Relaxed structures from a DFT study of these cases:
- MoCl5 adsorbed on a full inhibitor layer of hexanethiol (bound by HexSH → C6H13S* + ½ H2; 5.6 per nm²) on bare TiN(100)
- the reaction [C6H13S]* + MoCl5 → Cl* + [C6H13S]MoCl4 at a full inhibitor layer of hexanethiol (bound by HexSH → C6H13S* + ½ H2; 5.6 per nm²) on bare TiN(100)
- the reaction MoCl5 → MoCl4* + Cl* at a full inhibitor layer of hexanethiol (bound by HexSH → C6H13S* + ½ H2; 5.6 per nm²) on bare TiN(100)
- MoCl5 adsorbed on a full inhibitor layer of hexanethiol (bound by HexSH → C6H13S* + ½ H2; 5.6 per nm²), less one molecule per cell, on bare TiN(100)
- the reaction MoCl5 → MoCl4* + Cl* at a full inhibitor layer of hexanethiol (bound by HexSH → C6H13S* + ½ H2; 5.6 per nm²), less one molecule per cell, on bare TiN(100)
- the reaction [C6H13S]* + MoCl5 → Cl* + [C6H13S]MoCl4 at a full inhibitor layer of hexanethiol (bound by HexSH → C6H13S* + ½ H2; 5.6 per nm²), less one molecule per cell, on bare TiN(100)

They can include metastable forms and reference structures, such as a clean host or a free molecule. Learned potentials proposed many of the starting structures, and made any amorphous part.

A slab (C54ClH117N80S9Ti80), relaxed in r2SCAN+rVV10 with the first 80 atoms held:
341
Lattice="13.3585 0 0 0 13.3585 0 0 0 35" pbc="T T F"
N 0 0 6
N 6.679 0 6
Ti 4.676 0.668 6
Ti 11.355 0.668 6
N 2.672 1.336 6
N 9.351 1.336 6
Ti 0.668 2.004 6
Ti 7.347 2.004 6
N 5.343 2.672 6
N 12.023 2.672 6
Ti 3.34 3.34 6
Ti 10.019 3.34 6
N 1.336 4.008 6
N 8.015 4.008 6
Ti 6.011 4.676 6
Ti 12.691 4.676 6
N 4.008 5.343 6
N 10.687 5.343 6
Ti 2.004 6.011 6
Ti 8.683 6.011 6
N 0 6.679 6
N 6.679 6.679 6
Ti 4.676 7.347 6
Ti 11.355 7.347 6
N 2.672 8.015 6
N 9.351 8.015 6
Ti 0.668 8.683 6
Ti 7.347 8.683 6
N 5.343 9.351 6
N 12.023 9.351 6
Ti 3.34 10.019 6
Ti 10.019 10.019 6
N 1.336 10.687 6
N 8.015 10.687 6
Ti 6.011 11.355 6
Ti 12.691 11.355 6
N 4.008 12.023 6
N 10.687 12.023 6
Ti 2.004 12.691 6
Ti 8.683 12.691 6
Ti 0 0 8.112
Ti 6.679 0 8.112
N 4.676 0.668 8.112
N 11.355 0.668 8.112
Ti 2.672 1.336 8.112
Ti 9.351 1.336 8.112
N 0.668 2.004 8.112
N 7.347 2.004 8.112
Ti 5.343 2.672 8.112
Ti 12.023 2.672 8.112
N 3.34 3.34 8.112
N 10.019 3.34 8.112
Ti 1.336 4.008 8.112
Ti 8.015 4.008 8.112
N 6.011 4.676 8.112
N 12.691 4.676 8.112
Ti 4.008 5.343 8.112
Ti 10.687 5.343 8.112
N 2.004 6.011 8.112
N 8.683 6.011 8.112
Ti 0 6.679 8.112
Ti 6.679 6.679 8.112
N 4.676 7.347 8.112
N 11.355 7.347 8.112
Ti 2.672 8.015 8.112
Ti 9.351 8.015 8.112
N 0.668 8.683 8.112
N 7.347 8.683 8.112
Ti 5.343 9.351 8.112
Ti 12.023 9.351 8.112
N 3.34 10.019 8.112
N 10.019 10.019 8.112
Ti 1.336 10.687 8.112
Ti 8.015 10.687 8.112
N 6.011 11.355 8.112
N 12.691 11.355 8.112
Ti 4.008 12.023 8.112
Ti 10.687 12.023 8.112
N 2.004 12.691 8.112
N 8.683 12.691 8.112
Ti 4.681 0.679 10.214
Ti 11.341 0.654 10.239
Ti 0.682 2.008 10.225
Ti 7.34 1.999 10.237
Ti 3.336 3.342 10.238
Ti 10.04 3.353 10.237
Ti 6.034 4.691 10.228
Ti 12.681 4.667 10.237
Ti 2.016 6.018 10.225
Ti 8.673 5.991 10.231
Ti 4.675 7.323 10.234
Ti 11.358 7.33 10.223
Ti 0.652 8.667 10.242
Ti 7.347 8.678 10.219
N 5.339 9.347 10.233
Ti 3.327 10.027 10.208
Ti 10.01 10.023 10.224
Ti 6.001 11.37 10.207
Ti 12.703 11.358 10.227
Ti 1.985 12.684 10.228
Ti 8.697 12.693 10.229
N 13.351 0.007 10.265
N 2.675 1.329 10.269
N 9.348 1.343 10.273
N 5.343 2.683 10.267
N 12.029 2.657 10.276
N 1.335 4.013 10.265
N 8.026 3.992 10.276
N 4.017 5.334 10.279
N 10.686 5.343 10.265
N 0.003 6.666 10.284
N 6.682 6.686 10.264
N 2.67 8.021 10.27
N 9.351 8.007 10.254
N 12.014 9.35 10.266
N 1.331 10.673 10.268
N 8.006 10.691 10.256
N 3.994 12.035 10.252
N 10.691 12.011 10.27
N 6.685 13.355 10.264
N 4.731 0.699 12.247
N 6.084 4.71 12.238
N 2.067 6.052 12.249
Ti 5.343 9.354 12.219
N 3.384 10.058 12.238
N 5.931 11.336 12.222
N 11.288 0.625 12.292
N 0.729 2.032 12.267
N 7.28 1.966 12.284
N 3.276 3.305 12.289
N 10.087 3.362 12.285
N 12.646 4.639 12.296
N 8.665 5.99 12.298
N 11.368 7.37 12.276
Ti 9.331 8.002 12.268
N 0.596 8.642 12.305
N 7.348 8.713 12.318
N 9.94 9.987 12.27
N 12.751 11.374 12.267
N 1.938 12.657 12.293
N 8.732 12.714 12.299
Ti 0.002 0.014 12.38
Ti 2.691 1.312 12.373
Ti 9.336 1.336 12.382
Ti 12.04 2.641 12.371
Ti 5.343 2.684 12.384
Ti 1.35 4.013 12.395
Ti 8.054 3.98 12.386
Ti 4.032 5.332 12.389
Ti 0.007 6.64 12.378
N 4.665 7.352 12.358
Ti 2.669 8.037 12.389
Ti 12.01 9.349 12.369
Ti 1.346 10.649 12.373
Ti 8.012 10.717 12.364
Ti 10.71 11.982 12.377
Ti 3.98 12.054 12.357
Ti 6.676 13.317 12.352
Ti 10.696 5.36 12.474
Ti 6.693 6.697 12.48
S 3.661 0.052 14.515
S 12.974 1.309 14.529
S 8.878 2.674 14.546
S 5.004 4.068 14.465
S 1.182 5.255 14.541
S 2.312 9.385 14.518
S 11.573 10.669 14.512
S 7.409 11.858 14.531
H 5.274 10.725 14.613
S 10.737 6.384 14.691
Cl 6.764 6.981 14.77
H 6.779 1.554 14.955
H 9.517 9.486 14.954
H 6.632 9.672 15.071
H 10.857 0.339 15.178
C 6.198 10.669 15.207
H 0.232 8.398 15.284
H 1.525 12.561 15.27
H 2.942 3.2 15.383
H 12.612 4.171 15.49
C 10.171 10.144 15.539
C 7.485 2.121 15.574
C 11.831 0.467 15.666
C 1.202 8.617 15.743
H 9.6 11.051 15.746
C 2.5 12.73 15.739
C 3.943 3.404 15.774
H 12.244 12.826 15.819
H 6.969 3.035 15.881
C 0.256 4.403 15.854
H 0.754 3.445 16.031
H 10.547 4.349 15.954
H 1.662 7.661 16.005
H 2.892 11.753 16.034
H 4.38 2.447 16.072
H 8.21 5.07 16.136
C 10.342 5.398 16.175
H 8.329 0.363 16.486
H 1.856 1.21 16.648
H 10.97 8.482 16.647
H 4.303 9.359 16.608
H 3.355 5.276 16.656
H 0.422 10.362 16.731
C 5.853 10.857 16.677
C 7.869 1.307 16.796
C 8.962 5.509 16.797
C 10.545 9.472 16.847
H 5.21 11.735 16.798
C 2.382 0.295 16.944
H 11.037 2.054 16.888
C 3.911 4.377 16.948
H 11.073 5.739 16.91
H 13.016 6.154 16.937
H 8.68 6.558 16.931
H 5.899 0.485 17.023
C 11.678 1.172 17.004
C 1.047 9.496 16.977
C 0.206 5.226 17.129
H 5.863 8.757 17.121
H 4.932 4.71 17.168
H 8.507 8.855 17.153
C 5.175 9.605 17.227
H 6.768 11.052 17.245
H 3.385 0.6 17.266
H 12.655 1.535 17.344
H 2.028 9.891 17.265
H 8.609 1.851 17.392
H 1.22 5.533 17.407
H 11.31 10.061 17.365
C 6.628 1.027 17.639
C 9.302 9.356 17.723
H 10.163 13.15 17.689
H 0.677 12.646 17.803
H 6.152 1.981 17.903
H 12.861 8.292 17.897
H 8.929 10.367 17.94
H 2.308 3.35 17.96
H 9.397 3.777 17.988
H 11.988 4.005 17.959
C 11.102 0.226 18.055
C 8.99 4.786 18.14
C 1.672 12.987 18.114
C 3.304 3.743 18.193
H 6.927 4.178 18.177
C 0.465 8.739 18.166
H 11.792 12.741 18.189
C 12.931 4.456 18.285
H 1.126 7.9 18.415
H 2.224 12.08 18.393
H 3.905 2.868 18.475
H 0.223 3.615 18.558
H 3.336 8.128 18.676
C 4.76 9.737 18.683
H 7.4 12.656 18.666
C 7.647 4.668 18.844
H 9.702 5.29 18.808
H 9.897 7.606 18.823
H 4.006 10.529 18.787
C 6.906 0.246 18.914
H 7.24 5.667 19.05
C 9.523 8.617 19.032
H 0.918 1.396 19.09
H 2.568 5.541 19.136
H 4.953 7.645 19.133
H 4.955 12.727 19.118
H 11.994 6.138 19.237
H 12.899 10.398 19.185
C 1.551 0.531 19.334
H 10.128 1.705 19.275
H 7.455 8.089 19.25
C 4.209 8.441 19.262
H 5.621 10.061 19.281
C 10.861 0.897 19.399
C 3.211 4.687 19.385
C 0.29 9.621 19.395
H 7.618 0.803 19.536
C 12.673 5.318 19.511
H 2.537 0.941 19.582
H 4.2 5.111 19.596
H 10.308 9.121 19.613
H 1.226 10.16 19.591
H 11.785 1.383 19.737
C 5.648 13.322 19.724
H 0.247 5.801 19.829
H 5.135 0.911 19.931
H 8.173 2.885 19.902
C 8.251 8.526 19.866
C 7.76 3.872 20.138
H 7.917 9.54 20.115
H 9.489 12.759 20.107
H 5.694 3.233 20.22
H 11.164 4.035 20.346
H 0.02 12.719 20.286
H 1.698 3.548 20.397
H 12.341 8.265 20.431
C 10.373 13.293 20.474
C 2.672 3.992 20.63
C 13.245 8.847 20.642
H 11.139 12.527 20.644
C 0.983 13.172 20.55
C 12.079 4.542 20.678
C 3.837 8.566 20.732
H 8.493 4.351 20.798
H 1.644 12.337 20.809
H 3.33 3.152 20.883
C 6.436 3.708 20.868
H 8.725 6.687 20.903
H 0.668 8.113 20.872
H 3.086 9.347 20.882
H 6.457 11.658 20.854
H 12.774 3.746 20.971
C 5.94 12.604 21.034
H 3.431 7.633 21.127
C 8.424 7.711 21.138
H 6.032 4.678 21.173
H 4.712 8.832 21.332
H 0.131 1.55 21.529
H 9.251 1.375 21.641
H 1.877 5.756 21.61
H 11.065 6.214 21.611
H 5.026 12.382 21.588
H 7.5 7.661 21.718
H 12.21 10.463 21.65
H 6.583 13.212 21.676
C 10.046 0.637 21.784
C 0.811 0.724 21.757
H 6.54 3.093 21.764
C 2.539 4.914 21.833
H 9.198 8.143 21.779
C 13.009 9.744 21.849
C 11.774 5.427 21.879
H 1.766 1.161 22.058
H 3.51 5.326 22.122
H 0.55 10.315 22.096
H 10.92 1.168 22.171
H 12.681 5.914 22.246
H 0.402 0.185 22.614
H 9.715 13.292 22.55
H 2.127 4.39 22.698
H 11.343 4.855 22.703
H 12.727 9.166 22.731

A molecule (C6Cl4H13MoS, net moment 1 μB), relaxed in r2SCAN+rVV10:
25
C6Cl4H13MoS
C 1.266 -0.453 3.855
C 0.688 -1.009 2.562
C 0.012 0.058 1.711
C -0.559 -0.487 0.409
C -1.195 0.597 -0.45
C -1.808 0.089 -1.747
S -0.6 -0.738 -2.844
H 0.486 0 4.471
H 2.012 0.318 3.649
H 1.748 -1.232 4.447
H -0.036 -1.8 2.79
H 1.482 -1.484 1.976
H -0.787 0.534 2.291
H 0.736 0.85 1.483
H -1.301 -1.264 0.629
H 0.241 -0.978 -0.156
H -0.461 1.373 -0.681
H -1.998 1.089 0.111
H -2.538 -0.701 -1.552
H -2.289 0.885 -2.313
Mo 0.757 0.658 -3.943
Cl 2.529 1.29 -2.704
Cl -0.405 2.551 -3.265
Cl 0.136 1.087 -6.071
Cl 1.884 -1.235 -4.657

A slab (C54Cl5H117MoN80S9Ti80, net moment 1.6 μB), relaxed in r2SCAN+rVV10 with the first 80 atoms held:
346
Lattice="13.3585 0 0 0 13.3585 0 0 0 32.5" pbc="T T F"
N 0 0 6
N 6.679 0 6
Ti 4.676 0.668 6
Ti 11.355 0.668 6
N 2.672 1.336 6
N 9.351 1.336 6
Ti 0.668 2.004 6
Ti 7.347 2.004 6
N 5.343 2.672 6
N 12.023 2.672 6
Ti 3.34 3.34 6
Ti 10.019 3.34 6
N 1.336 4.008 6
N 8.015 4.008 6
Ti 6.011 4.676 6
Ti 12.691 4.676 6
N 4.008 5.343 6
N 10.687 5.343 6
Ti 2.004 6.011 6
Ti 8.683 6.011 6
N 0 6.679 6
N 6.679 6.679 6
Ti 4.676 7.347 6
Ti 11.355 7.347 6
N 2.672 8.015 6
N 9.351 8.015 6
Ti 0.668 8.683 6
Ti 7.347 8.683 6
N 5.343 9.351 6
N 12.023 9.351 6
Ti 3.34 10.019 6
Ti 10.019 10.019 6
N 1.336 10.687 6
N 8.015 10.687 6
Ti 6.011 11.355 6
Ti 12.691 11.355 6
N 4.008 12.023 6
N 10.687 12.023 6
Ti 2.004 12.691 6
Ti 8.683 12.691 6
Ti 0 0 8.112
Ti 6.679 0 8.112
N 4.676 0.668 8.112
N 11.355 0.668 8.112
Ti 2.672 1.336 8.112
Ti 9.351 1.336 8.112
N 0.668 2.004 8.112
N 7.347 2.004 8.112
Ti 5.343 2.672 8.112
Ti 12.023 2.672 8.112
N 3.34 3.34 8.112
N 10.019 3.34 8.112
Ti 1.336 4.008 8.112
Ti 8.015 4.008 8.112
N 6.011 4.676 8.112
N 12.691 4.676 8.112
Ti 4.008 5.343 8.112
Ti 10.687 5.343 8.112
N 2.004 6.011 8.112
N 8.683 6.011 8.112
Ti 0 6.679 8.112
Ti 6.679 6.679 8.112
N 4.676 7.347 8.112
N 11.355 7.347 8.112
Ti 2.672 8.015 8.112
Ti 9.351 8.015 8.112
N 0.668 8.683 8.112
N 7.347 8.683 8.112
Ti 5.343 9.351 8.112
Ti 12.023 9.351 8.112
N 3.34 10.019 8.112
N 10.019 10.019 8.112
Ti 1.336 10.687 8.112
Ti 8.015 10.687 8.112
N 6.011 11.355 8.112
N 12.691 11.355 8.112
Ti 4.008 12.023 8.112
Ti 10.687 12.023 8.112
N 2.004 12.691 8.112
N 8.683 12.691 8.112
Ti 4.682 0.68 10.221
Ti 11.342 0.659 10.238
Ti 0.68 2.011 10.224
Ti 7.338 1.987 10.231
Ti 3.327 3.344 10.242
Ti 10.034 3.34 10.222
Ti 6.019 4.658 10.206
Ti 12.679 4.673 10.241
Ti 2.02 6.021 10.231
Ti 8.691 5.996 10.216
N 6.676 6.683 10.236
Ti 4.65 7.336 10.231
Ti 11.359 7.361 10.239
Ti 0.664 8.671 10.244
Ti 7.368 8.696 10.233
N 5.344 9.348 10.241
Ti 3.329 10.033 10.213
Ti 10.003 10.012 10.234
Ti 5.999 11.37 10.222
Ti 12.702 11.356 10.23
Ti 1.987 12.687 10.236
Ti 8.694 12.684 10.232
N 13.351 0.009 10.269
N 2.676 1.33 10.271
N 9.345 1.339 10.268
N 5.337 2.676 10.263
N 12.029 2.662 10.271
N 1.331 4.021 10.271
N 8.023 3.989 10.259
N 4.016 5.335 10.273
N 10.688 5.353 10.269
N 0.004 6.671 10.276
N 2.668 8.025 10.274
N 9.352 8.007 10.265
N 12.017 9.358 10.275
N 1.333 10.678 10.272
N 8.004 10.693 10.27
N 3.997 12.038 10.262
N 10.691 12.01 10.273
N 6.684 13.351 10.268
N 4.737 0.701 12.249
N 10.08 3.369 12.249
N 6.08 4.695 12.226
N 8.617 5.96 12.238
Ti 6.68 6.681 12.221
Ti 5.343 9.348 12.229
N 3.391 10.06 12.241
N 11.284 0.631 12.295
N 0.731 2.041 12.252
N 7.281 1.969 12.291
N 3.275 3.313 12.304
N 12.621 4.644 12.29
N 2.084 6.05 12.263
N 11.412 7.373 12.298
N 0.606 8.653 12.31
N 9.933 9.981 12.285
N 5.932 11.335 12.268
N 12.751 11.387 12.26
N 1.932 12.66 12.293
N 8.741 12.718 12.268
Ti 13.352 0.019 12.382
Ti 2.686 1.325 12.378
Ti 9.345 1.354 12.383
Ti 5.343 2.697 12.38
Ti 12.037 2.656 12.376
Ti 1.334 4.035 12.384
Ti 8.036 3.967 12.363
Ti 4.036 5.331 12.383
Ti 10.662 5.381 12.372
Ti 0.016 6.661 12.386
N 4.682 7.348 12.403
Ti 2.68 8.038 12.398
Ti 9.338 8.01 12.378
N 7.338 8.681 12.418
Ti 12.02 9.364 12.386
Ti 1.357 10.659 12.388
Ti 7.992 10.693 12.385
Ti 10.697 12.001 12.379
Ti 3.991 12.058 12.374
Ti 6.691 13.331 12.377
S 3.595 0.097 14.495
S 12.961 1.424 14.499
S 8.957 2.761 14.502
S 4.988 4.095 14.491
S 0.892 5.438 14.505
S 9.994 6.833 14.508
S 2.303 9.437 14.535
S 11.596 10.759 14.503
S 7.571 12.064 14.506
H 7.859 5.726 14.691
H 12.059 4.556 14.957
H 2.834 3.238 15.146
H 5.372 11.251 15.133
H 10.801 0.592 15.197
H 6.79 1.937 15.192
H 7.359 8.132 15.202
H 0.172 8.517 15.19
H 9.416 9.957 15.157
H 1.416 12.656 15.172
C 8.491 6.305 15.38
C 12.926 4.816 15.578
C 11.763 0.756 15.696
C 7.752 2.093 15.693
C 3.776 3.434 15.671
C 1.091 8.774 15.728
C 10.368 10.103 15.678
C 6.327 11.389 15.656
C 2.376 12.805 15.68
H 8.123 1.113 16
H 4.16 2.472 16.017
H 13.282 3.888 16.029
C 7.706 7.454 15.995
H 10.722 9.118 15.991
H 6.684 10.406 15.973
H 2.737 11.821 15.987
H 12.141 13.136 16.004
H 12.232 6.764 16.143
H 1.517 7.843 16.113
H 8.806 5.603 16.156
H 5.862 6.352 16.158
H 3.21 5.355 16.408
H 1.797 1.326 16.541
H 0.295 10.631 16.467
H 9.815 11.994 16.534
H 5.773 13.277 16.512
H 11.163 2.627 16.552
H 7.184 3.976 16.555
C 12.527 5.833 16.635
H 8.366 8.046 16.637
H 5.323 8.73 16.713
C 3.561 4.402 16.82
H 10.64 4.827 16.828
C 6.52 6.942 16.807
C 2.233 0.378 16.873
C 11.617 1.69 16.887
C 7.615 3.026 16.887
C 0.81 9.749 16.862
C 10.205 11.029 16.873
C 6.169 12.315 16.855
H 3.23 0.611 17.265
H 12.614 1.94 17.271
H 8.617 3.249 17.274
H 1.651 3.551 17.285
H 4.517 4.603 17.317
H 0.027 6.065 17.27
H 1.76 10.099 17.275
H 11.191 11.221 17.312
H 7.162 12.516 17.273
C 11.371 5.319 17.484
C 5.719 8.047 17.478
H 8.29 10.274 17.525
H 6.889 6.252 17.576
H 10.255 7.151 17.597
H 12.356 8.839 17.602
H 4.273 11.553 17.559
H 0.386 12.905 17.62
H 9.782 0.851 17.657
H 5.744 2.271 17.655
H 3.932 6.891 17.662
C 2.547 3.881 17.828
C 9.29 10.446 17.944
C 10.792 1.088 18.019
C 6.769 2.444 18.012
C 13.347 9.116 17.983
C 5.279 11.743 17.953
C 1.393 13.135 17.993
H 6.383 8.644 18.118
H 11.734 4.539 18.162
H 3.332 9.28 18.156
H 9.666 9.461 18.248
H 11.235 0.132 18.323
H 7.16 1.459 18.293
H 2.943 2.987 18.323
C 10.661 6.398 18.288
C 4.559 7.511 18.307
H 0.467 8.18 18.298
H 5.667 10.767 18.262
H 1.828 12.175 18.295
H 1.81 5.826 18.356
H 8.869 5.241 18.498
H 4.751 0.258 18.882
H 0.804 1.624 18.931
H 10.204 2.943 18.937
C 2.131 4.91 18.871
H 11.376 6.927 18.926
C 3.709 8.604 18.928
H 12.777 10.989 18.887
H 8.765 12.314 18.881
H 6.383 4.342 18.966
H 0.263 3.887 19.125
C 9.541 5.821 19.141
H 4.943 6.853 19.096
C 1.29 0.683 19.213
C 10.697 2.008 19.229
C 6.741 3.341 19.242
H 8.287 7.592 19.227
C 13.193 10.023 19.199
C 9.174 11.338 19.173
C 5.192 12.654 19.172
H 2.3 0.957 19.545
H 2.986 5.202 19.489
H 2.861 8.189 19.475
H 6.208 12.887 19.517
H 11.709 2.288 19.55
H 7.768 3.479 19.604
H 4.288 9.204 19.631
H 0.827 10.241 19.612
H 10.178 11.542 19.565
C 0.997 4.405 19.757
H 9.973 5.102 19.847
H 13.241 6.251 19.846
C 8.738 6.86 19.904
H 11.329 9.189 19.869
H 7.321 10.5 19.871
H 4.848 2.701 20.032
H 3.41 11.748 19.967
H 12.898 13.108 20.032
H 8.935 1.124 20.085
C 12.313 9.425 20.291
C 8.314 10.736 20.275
C 4.399 12.059 20.328
C 0.537 0.048 20.374
C 9.949 1.395 20.405
C 5.886 2.796 20.377
H 1.386 3.649 20.447
C 0.296 5.509 20.534
H 7.929 6.4 20.475
H 6.217 1.779 20.617
H 9.369 7.408 20.609
H 12.745 8.472 20.617
H 8.743 9.776 20.581
H 10.434 0.454 20.691
H 4.895 11.143 20.671
H 1.044 12.481 20.668
H 12.831 5.118 21.135
H 3.788 0.596 21.194
H 0.989 6.025 21.201
H 11.695 11.296 21.207
H 7.73 12.601 21.222
H 13.231 1.883 21.325
H 9.367 3.255 21.358
H 5.614 4.687 21.411
C 12.143 10.342 21.496
C 8.168 11.636 21.493
C 4.246 13.011 21.505
C 0.408 0.965 21.581
C 9.876 2.321 21.61
C 5.943 3.667 21.623
Cl 6.153 8.407 21.727
H 5.217 13.244 21.948
H 1.39 1.252 21.964
H 10.876 2.577 21.969
H 6.963 3.715 22.013
Cl 3.533 6.532 21.976
H 13.105 10.56 21.963
H 9.141 11.836 21.95
H 7.526 11.18 22.249
Cl 2.446 9.584 22.263
H 11.501 9.889 22.253
H 3.629 12.571 22.289
H 13.224 0.477 22.394
H 9.332 1.86 22.436
H 5.303 3.278 22.416
Mo 4.294 8.517 23.019
Cl 5.084 10.511 23.945
Cl 4.276 7.512 25.014
